Relaxed structures from a DFT study of the etch step (*Si)(*SiH)2SiH + H2O(g) + H2O(g) → (*Si)(*SiH)SiH(OH) + *SiH2 + H2O(g) (H2O breaking the Si-Si chain bond, with a second H2O as the proton's relay) on Si(110), with one H on each top Si atom

They can include metastable forms, forms that only their symmetry keeps from distorting, and reference structures, such as a clean host or a free molecule. Many lattices were held, and may come from another functional. Learned potentials proposed many of the starting structures, and made any amorphous part.

A slab (28 H, 2 O and 60 Si atoms), relaxed in r2SCAN+rVV10 with the first 24 atoms held:
90
Lattice="11.531 0 0 0 10.8715 0 0 0 27.5" pbc="T T F"
H 0 0.874 6
H 3.844 0.874 6
H 7.687 0.874 6
H 1.922 3.203 6
H 5.766 3.203 6
H 9.609 3.203 6
H 0 6.309 6
H 3.844 6.309 6
H 7.687 6.309 6
H 1.922 8.639 6
H 5.766 8.639 6
H 9.609 8.639 6
Si 0 0 7.214
Si 3.844 0 7.214
Si 7.687 0 7.214
Si 1.922 4.077 7.214
Si 5.766 4.077 7.214
Si 9.609 4.077 7.214
Si 0 5.436 7.214
Si 3.844 5.436 7.214
Si 7.687 5.436 7.214
Si 1.922 9.513 7.214
Si 5.766 9.513 7.214
Si 9.609 9.513 7.214
Si 0 1.359 9.125
Si 3.844 1.359 9.126
Si 7.686 1.359 9.127
Si 1.921 2.717 9.126
Si 5.764 2.717 9.126
Si 9.609 2.716 9.126
Si 0 6.796 9.126
Si 3.843 6.796 9.126
Si 7.688 6.797 9.123
Si 1.922 8.154 9.126
Si 5.765 8.153 9.124
Si 9.609 8.155 9.127
Si 3.845 0.003 11.046
Si 7.684 0.002 11.046
Si 1.921 4.077 11.042
Si 5.765 4.076 11.044
Si 9.608 4.076 11.042
Si -0.001 5.434 11.042
Si 3.844 5.434 11.041
Si 7.686 5.433 11.034
Si 1.924 9.514 11.044
Si 5.765 9.512 11.041
Si 9.607 9.515 11.045
Si 0.001 10.87 11.043
Si -0.001 1.36 12.958
Si 3.849 1.371 12.96
Si 7.678 1.368 12.961
Si 1.921 2.719 12.961
Si 5.764 2.744 12.981
Si 9.607 2.716 12.96
Si 0 6.794 12.959
Si 3.842 6.784 12.964
Si 7.687 6.781 12.955
Si 1.924 8.149 12.958
Si 5.765 8.141 12.95
Si 9.605 8.145 12.956
Si 5.756 9.528 14.843
Si 1.926 4.087 14.869
Si 5.768 4.095 14.916
Si 9.611 4.083 14.867
Si 0.001 5.423 14.864
Si 3.845 5.433 14.887
Si 7.694 5.428 14.873
Si 1.918 9.519 14.864
Si 9.605 9.521 14.858
Si 3.834 10.869 14.863
Si 7.683 10.864 14.867
Si 11.528 10.861 14.865
H 7.753 6.348 16.044
H 7.679 0.849 16.092
H 3.846 0.855 16.086
H 11.524 0.856 16.083
H 1.916 3.212 16.081
H 5.768 3.174 16.086
H 9.615 3.212 16.081
H 3.807 6.328 16.08
H 11.529 6.296 16.079
H 5.731 8.646 16.056
H 1.921 8.654 16.083
H 9.603 8.654 16.081
H 7.003 8.373 17.48
O 6.068 5.374 17.907
H 6.47 6.236 18.118
H 8.255 7.829 18.158
O 7.303 7.908 18.273
H 5.483 5.183 18.645

A slab (28 H, 2 O and 60 Si atoms), relaxed in r2SCAN+rVV10 with the first 24 atoms held:
90
Lattice="11.531 0 0 0 10.8715 0 0 0 27.5" pbc="T T F"
H 0 0.874 6
H 3.844 0.874 6
H 7.687 0.874 6
H 1.922 3.203 6
H 5.766 3.203 6
H 9.609 3.203 6
H 0 6.309 6
H 3.844 6.309 6
H 7.687 6.309 6
H 1.922 8.639 6
H 5.766 8.639 6
H 9.609 8.639 6
Si 0 0 7.214
Si 3.844 0 7.214
Si 7.687 0 7.214
Si 1.922 4.077 7.214
Si 5.766 4.077 7.214
Si 9.609 4.077 7.214
Si 0 5.436 7.214
Si 3.844 5.436 7.214
Si 7.687 5.436 7.214
Si 1.922 9.513 7.214
Si 5.766 9.513 7.214
Si 9.609 9.513 7.214
Si 3.85 1.364 9.124
Si 7.686 1.361 9.128
Si 11.518 1.371 9.116
Si 1.921 2.71 9.122
Si 5.766 2.726 9.146
Si 9.6 2.724 9.125
Si 0.002 6.791 9.122
Si 3.847 6.796 9.121
Si 7.686 6.789 9.135
Si 9.612 8.146 9.122
Si 1.922 8.155 9.123
Si 5.77 8.153 9.123
Si 3.856 0.011 11.041
Si 11.513 0.027 11.035
Si 1.923 4.064 11.038
Si 0.001 5.417 11.029
Si 3.837 5.424 11.028
Si 5.778 9.522 11.031
Si 9.613 9.499 11.04
Si 1.907 9.566 11.002
Si 7.706 10.867 11.041
Si 5.763 4.067 11.095
Si 9.601 4.068 11.054
Si 7.679 5.425 11.055
Si 0.013 6.794 12.922
Si 3.786 6.882 12.855
Si 9.598 8.105 12.938
Si 1.875 8.223 12.9
Si 5.751 8.152 12.933
Si 3.861 1.344 12.979
Si 7.696 1.319 12.982
Si 0.001 1.383 12.962
Si 1.952 2.715 12.965
Si 5.778 2.702 13.031
Si 9.602 2.724 12.986
Si 7.653 6.763 12.984
Si 0.078 5.445 14.833
Si 1.893 9.541 14.845
Si 9.632 9.454 14.84
Si 11.503 10.868 14.849
Si 1.992 4.099 14.859
Si 9.689 4.136 14.871
Si 7.733 5.427 14.926
Si 3.606 5.785 14.881
Si 5.741 9.477 14.859
Si 3.836 10.844 14.883
Si 7.7 10.757 14.869
Si 6.349 3.536 15.186
H 4.993 5.471 15.308
H 7.413 2.552 15.507
H 3.14 6.777 15.9
H 0.088 6.322 16.044
H 3.844 0.835 16.101
H 11.475 0.848 16.077
H 2.019 3.285 16.109
H 9.735 3.283 16.097
H 7.735 6.312 16.131
H 5.726 8.577 16.056
H 9.675 8.591 16.06
H 1.843 8.666 16.053
H 7.741 0.634 16.156
O 5.309 3.306 16.429
H 4.842 4.03 16.886
H 3.962 6.074 17.741
O 4.115 5.179 18.066
H 4.678 5.276 18.841

A slab (28 H, 2 O and 60 Si atoms), relaxed in r2SCAN+rVV10 with the first 24 atoms held:
90
Lattice="11.531 0 0 0 10.8715 0 0 0 27.5" pbc="T T F"
H 0 0.874 6
H 3.844 0.874 6
H 7.687 0.874 6
H 1.922 3.203 6
H 5.766 3.203 6
H 9.609 3.203 6
H 0 6.309 6
H 3.844 6.309 6
H 7.687 6.309 6
H 1.922 8.639 6
H 5.766 8.639 6
H 9.609 8.639 6
Si 0 0 7.214
Si 3.844 0 7.214
Si 7.687 0 7.214
Si 1.922 4.077 7.214
Si 5.766 4.077 7.214
Si 9.609 4.077 7.214
Si 0 5.436 7.214
Si 3.844 5.436 7.214
Si 7.687 5.436 7.214
Si 1.922 9.513 7.214
Si 5.766 9.513 7.214
Si 9.609 9.513 7.214
Si 0 1.359 9.126
Si 3.844 1.36 9.127
Si 7.687 1.359 9.125
Si 1.921 2.716 9.126
Si 5.766 2.717 9.125
Si 9.609 2.717 9.126
Si 0 6.796 9.125
Si 3.844 6.797 9.122
Si 7.688 6.796 9.127
Si 1.922 8.154 9.126
Si 5.766 8.155 9.126
Si 9.609 8.154 9.127
Si 0.001 0.001 11.045
Si 3.844 0.003 11.047
Si 7.685 0.002 11.044
Si 1.923 4.077 11.043
Si 5.765 4.075 11.041
Si 9.607 4.077 11.042
Si 0 5.433 11.039
Si 3.845 5.434 11.032
Si 7.685 5.435 11.043
Si 1.923 9.514 11.044
Si 5.764 9.513 11.045
Si 9.608 9.517 11.043
Si -0.001 6.801 12.949
Si 0.003 1.366 12.96
Si 3.845 1.367 12.965
Si 7.681 1.363 12.961
Si 1.924 2.729 12.97
Si 5.765 2.732 12.971
Si 9.607 2.716 12.959
Si 3.847 6.776 12.955
Si 7.684 6.79 12.963
Si 1.93 8.144 12.956
Si 5.761 8.147 12.96
Si 9.604 8.15 12.955
Si 11.525 5.419 14.845
Si 1.93 4.097 14.887
Si 5.766 4.084 14.895
Si 9.602 4.084 14.868
Si 3.854 5.436 14.888
Si 7.683 5.429 14.877
Si 1.922 9.524 14.856
Si 5.763 9.516 14.868
Si 9.606 9.517 14.861
Si 3.845 10.864 14.87
Si 7.685 10.859 14.865
Si 11.526 10.859 14.861
H 3.853 6.392 16.03
H 11.52 0.849 16.081
H 3.839 0.858 16.089
H 7.69 0.854 16.083
H 1.895 3.22 16.095
H 5.788 3.183 16.082
H 9.621 3.216 16.085
H 7.699 6.304 16.088
H 11.497 6.313 16.053
H 9.611 8.648 16.078
H 1.913 8.656 16.078
H 5.763 8.651 16.086
H 1.251 6.283 17.453
O 4.042 4.55 17.922
H 3.268 5.118 18.093
H 2.252 7.237 18.091
O 1.874 6.357 18.189
H 3.912 3.777 18.477

A slab (28 H, 2 O and 60 Si atoms), relaxed in r2SCAN+rVV10 with the first 24 atoms held:
90
Lattice="11.531 0 0 0 10.8715 0 0 0 27.5" pbc="T T F"
H 0 0.874 6
H 3.844 0.874 6
H 7.687 0.874 6
H 1.922 3.203 6
H 5.766 3.203 6
H 9.609 3.203 6
H 0 6.309 6
H 3.844 6.309 6
H 7.687 6.309 6
H 1.922 8.639 6
H 5.766 8.639 6
H 9.609 8.639 6
Si 0 0 7.214
Si 3.844 0 7.214
Si 7.687 0 7.214
Si 1.922 4.077 7.214
Si 5.766 4.077 7.214
Si 9.609 4.077 7.214
Si 0 5.436 7.214
Si 3.844 5.436 7.214
Si 7.687 5.436 7.214
Si 1.922 9.513 7.214
Si 5.766 9.513 7.214
Si 9.609 9.513 7.214
Si 0 1.359 9.125
Si 3.844 1.359 9.126
Si 7.686 1.36 9.127
Si 1.922 2.717 9.126
Si 5.764 2.717 9.126
Si 9.609 2.716 9.125
Si 0 6.797 9.126
Si 3.843 6.796 9.125
Si 7.688 6.797 9.122
Si 1.922 8.154 9.127
Si 5.765 8.153 9.124
Si 9.609 8.155 9.127
Si 3.846 0.003 11.046
Si 7.685 0.002 11.047
Si 1.922 4.079 11.041
Si 5.765 4.077 11.044
Si 9.609 4.076 11.041
Si -0.001 5.435 11.042
Si 3.844 5.435 11.041
Si 7.686 5.434 11.033
Si 1.924 9.514 11.044
Si 5.765 9.513 11.041
Si 9.608 9.515 11.044
Si 0.002 10.87 11.042
Si 0.001 1.362 12.956
Si 3.851 1.373 12.959
Si 7.679 1.368 12.962
Si 1.923 2.722 12.96
Si 5.766 2.744 12.982
Si 9.61 2.716 12.959
Si 0.002 6.794 12.96
Si 3.843 6.786 12.965
Si 7.688 6.782 12.954
Si 5.766 8.142 12.952
Si 9.607 8.145 12.955
Si 1.924 8.15 12.958
Si 5.757 9.53 14.844
Si 3.836 -0.001 14.862
Si 1.927 4.089 14.869
Si 5.77 4.097 14.916
Si 9.613 4.082 14.866
Si 0.002 5.424 14.865
Si 3.847 5.434 14.888
Si 7.697 5.428 14.871
Si 1.92 9.521 14.865
Si 9.608 9.523 14.856
Si 0 10.864 14.864
Si 7.686 10.864 14.868
H 7.756 6.35 16.04
H 7.683 0.85 16.093
H 3.847 0.859 16.085
H 11.524 0.858 16.082
H 1.917 3.212 16.08
H 5.771 3.181 16.09
H 9.616 3.21 16.079
H 3.811 6.328 16.082
H 11.528 6.297 16.079
H 5.729 8.648 16.058
H 1.923 8.656 16.084
H 9.611 8.654 16.078
H 6.982 8.429 17.477
O 6.092 5.422 17.926
H 8.306 7.897 18.007
H 6.527 6.275 18.109
O 7.37 7.956 18.225
H 5.568 5.238 18.71

A slab (28 H, 2 O and 60 Si atoms), relaxed in r2SCAN+rVV10 with the first 24 atoms held:
90
Lattice="11.531 0 0 0 10.8715 0 0 0 27.5" pbc="T T F"
H 0 0.874 6
H 3.844 0.874 6
H 7.687 0.874 6
H 1.922 3.203 6
H 5.766 3.203 6
H 9.609 3.203 6
H 0 6.309 6
H 3.844 6.309 6
H 7.687 6.309 6
H 1.922 8.639 6
H 5.766 8.639 6
H 9.609 8.639 6
Si 0 0 7.214
Si 3.844 0 7.214
Si 7.687 0 7.214
Si 1.922 4.077 7.214
Si 5.766 4.077 7.214
Si 9.609 4.077 7.214
Si 0 5.436 7.214
Si 3.844 5.436 7.214
Si 7.687 5.436 7.214
Si 1.922 9.513 7.214
Si 5.766 9.513 7.214
Si 9.609 9.513 7.214
Si 0.001 1.359 9.125
Si 3.844 1.359 9.126
Si 7.687 1.359 9.126
Si 1.922 2.716 9.125
Si 5.766 2.716 9.126
Si 9.61 2.716 9.126
Si 0 6.796 9.126
Si 3.843 6.797 9.122
Si 7.686 6.797 9.124
Si 1.921 8.155 9.127
Si 5.764 8.154 9.126
Si 9.609 8.155 9.126
Si 0.002 0.001 11.043
Si 3.843 0.004 11.047
Si 7.685 0.001 11.045
Si 1.923 4.076 11.041
Si 5.764 4.076 11.043
Si 9.611 4.078 11.042
Si 0.002 5.435 11.042
Si 3.843 5.434 11.034
Si 7.686 5.433 11.037
Si 1.923 9.513 11.046
Si 5.763 9.515 11.044
Si 9.61 9.516 11.042
Si 7.686 6.8 12.947
Si 0.006 1.364 12.959
Si 3.842 1.368 12.965
Si 7.685 1.365 12.961
Si 1.922 2.732 12.968
Si 5.764 2.728 12.972
Si 9.612 2.716 12.958
Si 0.003 6.791 12.962
Si 3.841 6.776 12.958
Si 1.926 8.147 12.96
Si 5.757 8.146 12.956
Si 9.613 8.149 12.953
Si 7.691 5.418 14.842
Si 1.921 4.084 14.893
Si 5.756 4.093 14.89
Si 9.616 4.084 14.866
Si 0.003 5.428 14.875
Si 3.833 5.434 14.889
Si 1.924 9.518 14.868
Si 5.767 9.527 14.855
Si 9.614 9.516 14.859
Si 0.002 10.86 14.862
Si 3.842 10.866 14.87
Si 7.695 10.859 14.862
H 7.723 6.315 16.048
H 3.832 6.383 16.036
H 7.701 0.849 16.082
H 3.849 0.86 16.089
H 11.521 0.853 16.08
H 1.9 3.186 16.082
H 5.792 3.219 16.099
H 9.596 3.218 16.085
H 11.517 6.303 16.086
H 9.612 8.648 16.077
H 1.924 8.652 16.086
H 5.774 8.659 16.078
H 6.475 6.296 17.453
O 3.706 4.552 17.942
H 4.469 5.138 18.099
H 5.498 7.261 18.111
O 5.863 6.374 18.198
H 3.829 3.817 18.549

A slab (26 H, 1 O and 60 Si atoms), relaxed in r2SCAN+rVV10 with the first 24 atoms held:
87
Lattice="11.531 0 0 0 10.8715 0 0 0 27.5" pbc="T T F"
H 0 0.874 6
H 3.844 0.874 6
H 7.687 0.874 6
H 1.922 3.203 6
H 5.766 3.203 6
H 9.609 3.203 6
H 0 6.309 6
H 3.844 6.309 6
H 7.687 6.309 6
H 1.922 8.639 6
H 5.766 8.639 6
H 9.609 8.639 6
Si 0 0 7.214
Si 3.844 0 7.214
Si 7.687 0 7.214
Si 1.922 4.077 7.214
Si 5.766 4.077 7.214
Si 9.609 4.077 7.214
Si 0 5.436 7.214
Si 3.844 5.436 7.214
Si 7.687 5.436 7.214
Si 1.922 9.513 7.214
Si 5.766 9.513 7.214
Si 9.609 9.513 7.214
Si 0.013 1.37 9.117
Si 3.845 1.361 9.127
Si 7.682 1.364 9.124
Si 1.93 2.724 9.125
Si 5.766 2.725 9.143
Si 9.61 2.711 9.123
Si 3.844 6.791 9.133
Si 7.684 6.794 9.125
Si 11.527 6.79 9.122
Si 1.917 8.146 9.122
Si 5.762 8.152 9.122
Si 9.609 8.154 9.123
Si 0.016 0.026 11.037
Si 7.677 0.007 11.04
Si 9.605 4.065 11.041
Si 7.695 5.43 11.039
Si 11.527 5.418 11.031
Si 1.916 9.496 11.042
Si 5.755 9.519 11.031
Si 9.626 9.562 11.004
Si 3.825 10.861 11.036
Si 1.927 4.07 11.051
Si 5.767 4.074 11.083
Si 3.848 5.427 11.053
Si 11.521 6.791 12.927
Si 7.753 6.873 12.883
Si 1.936 8.1 12.941
Si 5.787 8.146 12.933
Si 9.657 8.22 12.905
Si 3.823 1.315 12.973
Si 7.668 1.348 12.973
Si 11.522 1.385 12.963
Si 1.922 2.723 12.981
Si 5.741 2.692 13
Si 9.574 2.725 12.975
Si 3.884 6.758 12.986
Si 11.462 5.438 14.837
Si 1.893 9.453 14.84
Si 0.024 0 14.851
Si 1.853 4.125 14.871
Si 9.531 4.111 14.873
Si 3.812 5.414 14.927
Si 7.917 5.799 14.933
Si 5.777 9.472 14.858
Si 9.639 9.54 14.85
Si 3.822 10.759 14.86
Si 7.686 10.833 14.867
Si 5.242 3.559 15.145
H 6.51 5.517 15.305
H 4.25 2.558 15.62
H 8.391 6.784 15.944
H 11.467 6.319 16.045
H 3.776 0.645 16.143
H 0.057 0.849 16.08
H 7.679 0.82 16.095
H 1.816 3.263 16.091
H 9.536 3.278 16.111
H 3.819 6.289 16.137
H 1.858 8.595 16.064
H 5.793 8.583 16.06
H 9.68 8.672 16.062
O 6.441 3.474 16.301
H 6.441 2.633 16.771

A slab (26 H, 1 O and 60 Si atoms), relaxed in r2SCAN+rVV10 with the first 24 atoms held:
87
Lattice="11.531 0 0 0 10.8715 0 0 0 27.5" pbc="T T F"
H 0 0.874 6
H 3.844 0.874 6
H 7.687 0.874 6
H 1.922 3.203 6
H 5.766 3.203 6
H 9.609 3.203 6
H 0 6.309 6
H 3.844 6.309 6
H 7.687 6.309 6
H 1.922 8.639 6
H 5.766 8.639 6
H 9.609 8.639 6
Si 0 0 7.214
Si 3.844 0 7.214
Si 7.687 0 7.214
Si 1.922 4.077 7.214
Si 5.766 4.077 7.214
Si 9.609 4.077 7.214
Si 0 5.436 7.214
Si 3.844 5.436 7.214
Si 7.687 5.436 7.214
Si 1.922 9.513 7.214
Si 5.766 9.513 7.214
Si 9.609 9.513 7.214
Si 3.849 1.364 9.123
Si 7.686 1.361 9.128
Si 11.519 1.37 9.117
Si 1.921 2.711 9.123
Si 5.765 2.725 9.142
Si 9.601 2.723 9.124
Si 0.004 6.79 9.122
Si 3.848 6.794 9.125
Si 7.688 6.791 9.133
Si 9.614 8.146 9.122
Si 1.923 8.154 9.123
Si 5.769 8.152 9.123
Si 3.855 0.007 11.039
Si 11.516 0.026 11.037
Si 1.926 4.065 11.041
Si 0.004 5.418 11.03
Si 3.836 5.43 11.04
Si 5.777 9.518 11.032
Si 9.616 9.496 11.042
Si 1.907 9.562 11.005
Si 7.707 10.86 11.036
Si 5.764 4.073 11.083
Si 9.604 4.07 11.05
Si 7.683 5.426 11.053
Si 0.009 6.791 12.926
Si 3.778 6.872 12.884
Si 5.743 8.146 12.933
Si 9.595 8.1 12.941
Si 1.874 8.219 12.905
Si 3.863 1.347 12.973
Si 7.708 1.315 12.972
Si 0.009 1.384 12.964
Si 1.957 2.724 12.975
Si 5.789 2.692 13.001
Si 9.61 2.722 12.979
Si 7.647 6.758 12.985
Si 0.072 5.438 14.836
Si 9.637 9.453 14.84
Si 2.001 4.109 14.873
Si 9.681 4.125 14.869
Si 7.722 5.414 14.925
Si 3.618 5.793 14.932
Si 1.892 9.538 14.85
Si 5.752 9.472 14.858
Si 3.843 10.833 14.868
Si 7.707 10.758 14.859
Si 11.506 10.87 14.851
Si 6.295 3.557 15.144
H 5.026 5.501 15.293
H 7.292 2.557 15.611
H 0.066 6.319 16.044
H 3.154 6.775 15.951
H 7.751 0.643 16.143
H 3.848 0.82 16.095
H 11.472 0.849 16.08
H 1.995 3.277 16.111
H 9.718 3.263 16.089
H 7.713 6.289 16.135
H 5.737 8.583 16.061
H 9.671 8.596 16.064
H 1.853 8.669 16.061
O 5.104 3.466 16.307
H 5.122 2.632 16.788

A slab (26 H, 1 O and 60 Si atoms), relaxed in r2SCAN+rVV10 with the first 24 atoms held:
87
Lattice="11.531 0 0 0 10.8715 0 0 0 27.5" pbc="T T F"
H 0 0.874 6
H 3.844 0.874 6
H 7.687 0.874 6
H 1.922 3.203 6
H 5.766 3.203 6
H 9.609 3.203 6
H 0 6.309 6
H 3.844 6.309 6
H 7.687 6.309 6
H 1.922 8.639 6
H 5.766 8.639 6
H 9.609 8.639 6
Si 0 0 7.214
Si 3.844 0 7.214
Si 7.687 0 7.214
Si 1.922 4.077 7.214
Si 5.766 4.077 7.214
Si 9.609 4.077 7.214
Si 0 5.436 7.214
Si 3.844 5.436 7.214
Si 7.687 5.436 7.214
Si 1.922 9.513 7.214
Si 5.766 9.513 7.214
Si 9.609 9.513 7.214
Si 0.012 1.37 9.117
Si 3.845 1.361 9.127
Si 7.682 1.364 9.123
Si 1.93 2.724 9.125
Si 5.765 2.725 9.144
Si 9.609 2.711 9.122
Si 3.845 6.791 9.133
Si 7.684 6.794 9.126
Si 11.528 6.79 9.122
Si 1.918 8.146 9.121
Si 5.763 8.152 9.123
Si 9.609 8.154 9.124
Si 0.016 0.026 11.037
Si 7.677 0.01 11.039
Si 9.607 4.066 11.038
Si 7.692 5.424 11.038
Si 11.53 5.418 11.03
Si 1.916 9.498 11.039
Si 5.755 9.522 11.03
Si 9.623 9.561 11.006
Si 3.824 10.862 11.035
Si 1.93 4.07 11.052
Si 5.764 4.069 11.088
Si 3.849 5.429 11.054
Si 11.519 6.796 12.923
Si 7.735 6.875 12.875
Si 1.933 8.108 12.939
Si 5.779 8.158 12.936
Si 9.65 8.218 12.908
Si 3.827 1.31 12.975
Si 7.67 1.342 12.978
Si 0 1.386 12.962
Si 1.93 2.726 12.984
Si 5.745 2.688 13.008
Si 9.577 2.716 12.964
Si 3.879 6.767 12.983
Si 0.029 0.001 14.848
Si 9.558 4.116 14.848
Si 11.479 5.45 14.837
Si 1.898 9.457 14.841
Si 9.642 9.544 14.848
Si 1.865 4.137 14.87
Si 3.822 5.431 14.924
Si 7.959 5.829 14.931
Si 5.787 9.479 14.865
Si 3.83 10.76 14.869
Si 7.695 10.841 14.882
Si 5.192 3.525 15.156
H 6.601 5.494 15.435
H 4.134 2.575 15.566
H 8.492 6.808 15.917
H 11.46 6.323 16.05
H 3.783 0.65 16.147
H 7.695 0.832 16.1
H 0.055 0.854 16.076
H 1.816 3.284 16.095
H 9.519 3.293 16.099
H 3.818 6.311 16.131
H 1.856 8.594 16.06
H 5.801 8.578 16.059
H 9.697 8.681 16.062
H 7.134 3.657 16.341
O 6.256 3.268 16.392

A slab (26 H, 1 O and 60 Si atoms), relaxed in r2SCAN+rVV10 with the first 24 atoms held:
87
Lattice="11.531 0 0 0 10.8715 0 0 0 27.5" pbc="T T F"
H 0 0.874 6
H 3.844 0.874 6
H 7.687 0.874 6
H 1.922 3.203 6
H 5.766 3.203 6
H 9.609 3.203 6
H 0 6.31 6
H 3.844 6.31 6
H 7.687 6.31 6
H 1.922 8.639 6
H 5.766 8.639 6
H 9.609 8.639 6
Si 0 0 7.214
Si 3.844 0 7.214
Si 7.687 0 7.214
Si 1.922 4.077 7.214
Si 5.766 4.077 7.214
Si 9.609 4.077 7.214
Si 0 5.436 7.214
Si 3.844 5.436 7.214
Si 7.687 5.436 7.214
Si 1.922 9.513 7.214
Si 5.766 9.513 7.214
Si 9.609 9.513 7.214
Si 3.85 1.364 9.124
Si 7.686 1.361 9.128
Si 11.518 1.37 9.117
Si 1.921 2.71 9.123
Si 5.765 2.726 9.145
Si 9.601 2.724 9.125
Si 0.004 6.791 9.123
Si 3.848 6.795 9.124
Si 7.687 6.79 9.134
Si 9.613 8.146 9.122
Si 1.923 8.154 9.123
Si 5.77 8.152 9.123
Si 3.856 0.008 11.04
Si 11.514 0.026 11.036
Si 1.926 4.064 11.04
Si 0.004 5.417 11.03
Si 3.836 5.43 11.037
Si 5.778 9.518 11.033
Si 9.614 9.496 11.042
Si 1.906 9.565 11.002
Si 7.706 10.863 11.039
Si 5.764 4.073 11.088
Si 9.604 4.068 11.052
Si 7.683 5.425 11.054
Si 0.009 6.793 12.924
Si 3.772 6.878 12.875
Si 5.743 8.144 12.933
Si 9.594 8.101 12.941
Si 1.87 8.223 12.9
Si 3.865 1.346 12.975
Si 7.707 1.317 12.977
Si 0.01 1.379 12.965
Si 1.957 2.719 12.972
Si 5.789 2.695 13.011
Si 9.612 2.721 12.982
Si 7.648 6.758 12.986
Si 0.08 5.442 14.834
Si 9.638 9.452 14.842
Si 2.003 4.106 14.866
Si 9.692 4.125 14.871
Si 7.736 5.414 14.926
Si 3.643 5.765 14.903
Si 1.897 9.533 14.85
Si 5.754 9.469 14.859
Si 3.845 10.831 14.869
Si 7.708 10.757 14.861
Si 11.51 10.865 14.854
Si 6.296 3.568 15.154
H 5.066 5.422 15.152
H 7.285 2.56 15.624
H 0.075 6.321 16.044
H 3.276 6.724 15.981
H 7.75 0.641 16.145
H 3.85 0.819 16.095
H 11.477 0.845 16.081
H 1.999 3.28 16.108
H 9.728 3.265 16.092
H 7.727 6.29 16.135
H 5.739 8.579 16.06
H 9.671 8.592 16.064
H 1.863 8.653 16.054
O 5.114 3.491 16.329
H 5.166 2.683 16.852

A slab (26 H, 1 O and 60 Si atoms), relaxed in r2SCAN+rVV10 with the first 24 atoms held:
87
Lattice="11.531 0 0 0 10.8715 0 0 0 27.5" pbc="T T F"
H 0 0.874 6
H 3.844 0.874 6
H 7.687 0.874 6
H 1.922 3.203 6
H 5.766 3.203 6
H 9.609 3.203 6
H 0 6.309 6
H 3.844 6.309 6
H 7.687 6.309 6
H 1.922 8.639 6
H 5.766 8.639 6
H 9.609 8.639 6
Si 0 0 7.214
Si 3.844 0 7.214
Si 7.687 0 7.214
Si 1.922 4.077 7.214
Si 5.766 4.077 7.214
Si 9.609 4.077 7.214
Si 0 5.436 7.214
Si 3.844 5.436 7.214
Si 7.687 5.436 7.214
Si 1.922 9.513 7.214
Si 5.766 9.513 7.214
Si 9.609 9.513 7.214
Si 3.849 1.364 9.123
Si 7.686 1.361 9.127
Si 11.519 1.37 9.117
Si 1.921 2.711 9.122
Si 5.765 2.725 9.143
Si 9.601 2.724 9.125
Si 0.003 6.79 9.122
Si 3.847 6.794 9.126
Si 7.686 6.791 9.133
Si 9.613 8.145 9.121
Si 1.922 8.154 9.123
Si 5.768 8.152 9.122
Si 3.854 0.009 11.039
Si 11.515 0.026 11.037
Si 1.923 4.066 11.039
Si 0 5.418 11.03
Si 3.838 5.424 11.038
Si 5.776 9.521 11.029
Si 9.616 9.497 11.039
Si 1.908 9.561 11.005
Si 7.707 10.861 11.034
Si 5.766 4.069 11.087
Si 9.6 4.07 11.052
Si 7.68 5.428 11.054
Si 0.01 6.796 12.922
Si 3.793 6.876 12.875
Si 9.596 8.107 12.94
Si 1.878 8.218 12.907
Si 5.75 8.158 12.936
Si 3.86 1.341 12.979
Si 7.701 1.31 12.973
Si -0.001 1.386 12.963
Si 1.953 2.715 12.964
Si 5.784 2.688 13.006
Si 9.599 2.725 12.982
Si 7.649 6.767 12.982
Si 11.5 0.001 14.848
Si 1.972 4.115 14.849
Si 0.051 5.45 14.836
Si 1.888 9.544 14.847
Si 9.631 9.457 14.841
Si 9.665 4.137 14.869
Si 7.707 5.43 14.922
Si 3.57 5.83 14.93
Si 5.743 9.478 14.865
Si 3.835 10.84 14.883
Si 7.699 10.76 14.867
Si 6.334 3.526 15.154
H 4.931 5.5 15.43
H 7.388 2.573 15.567
H 3.039 6.808 15.919
H 0.068 6.325 16.048
H 7.745 0.65 16.145
H 3.834 0.83 16.101
H 11.474 0.853 16.076
H 2.009 3.294 16.101
H 9.715 3.282 16.093
H 7.709 6.308 16.131
H 5.731 8.577 16.058
H 9.673 8.594 16.061
H 1.832 8.679 16.06
O 5.267 3.27 16.387
H 4.405 3.695 16.352
